Crystal record: Sr2Ru4Si2AsP (Amm2)

This crystal was modelled from SrRu2SiP (I4mm; itself a constructed crystal) by replacing 50% of the P by As in an ordered pattern.

Method
Our DFT code relaxed the cell in r2SCAN, with our DFT code's soft PAW datasets, plane waves to 500 eV, Gaussian smearing of 0.1 eV. A copy was also relaxed with the hybrid HSE06 (our DFT code) and PBEsol (our DFT code).

Computing times, on virtual CPUs of a shared AMD EPYC server
Method | k-points | One run
r2SCAN (our DFT code) | 7×6×7 | 2.5 min on 1 CPU
r2SCAN (VASP) | 7×6×7 | not given
PBEsol (our DFT code) | 7×6×7 | 2.1 min on 1 CPU
LAK (VASP) | 7×6×7 | not given
MS1 (VASP) | 7×6×7 | not given
HISS (our DFT code) | 7×6×7 | 84 s on 8 CPUs
HSE06 (our DFT code) | 7×6×7 | 79 s on 8 CPUs
One run is the wall time to compute the 10-atom cell from scratch, at fixed geometry with those k-points, plus any analysis of its bands, orbitals and charges, which differs between methods.

The formation energy's elemental references include orthorhombic P. HSE06 tends to make a metal's bands too wide and its moments too large, so a GGA is often nearer to measurement. The density of states is a broadened average over interpolated bands, and can be 20% or more from the value at the Fermi level itself.

Structure
The crystal is orthorhombic (Amm2). Its primitive cell in JSON:
{"lattice_angstrom": [[4.18, 4.18, 0.0], [4.1814, -4.1814, 0.0], [-2.09, -2.09, -5.2602]], "species": ["Si", "Si", "As", "P", "Sr", "Sr", "Ru", "Ru", "Ru", "Ru"], "fractional": [[0.6497, 0.0, 0.2993], [0.1518, 0.5, 0.3036], [0.8686, 0.5, 0.7372], [0.3511, 0.0, 0.7022], [0.0018, 0.0, 0.0035], [0.5021, 0.5, 0.0042], [0.5009, 0.2467, 0.5067], [0.0058, 0.7533, 0.5067], [0.0058, 0.2467, 0.5067], [0.5009, 0.7533, 0.5067]]}

Properties
Property | Method and value
Formation energy (eV/atom) | r2SCAN gives −0.837, HSE06 gives −0.887, PBEsol gives −0.770
Volume per atom (Å³) | r2SCAN gives 18.39, HSE06 gives 18.16, PBEsol gives 17.72
Bulk modulus (GPa) | HSE06 gives 86, PBEsol gives 96
Density of states within 0.4 eV of E_F (states/eV per atom) | r2SCAN gives 0.43, HSE06 gives 0.34, PBEsol gives 0.45

It has no band gap in r2SCAN. It has none in HISS or HSE06 either.

Stability
At 0 K, r2SCAN finds no imaginary vibration at the zone centre.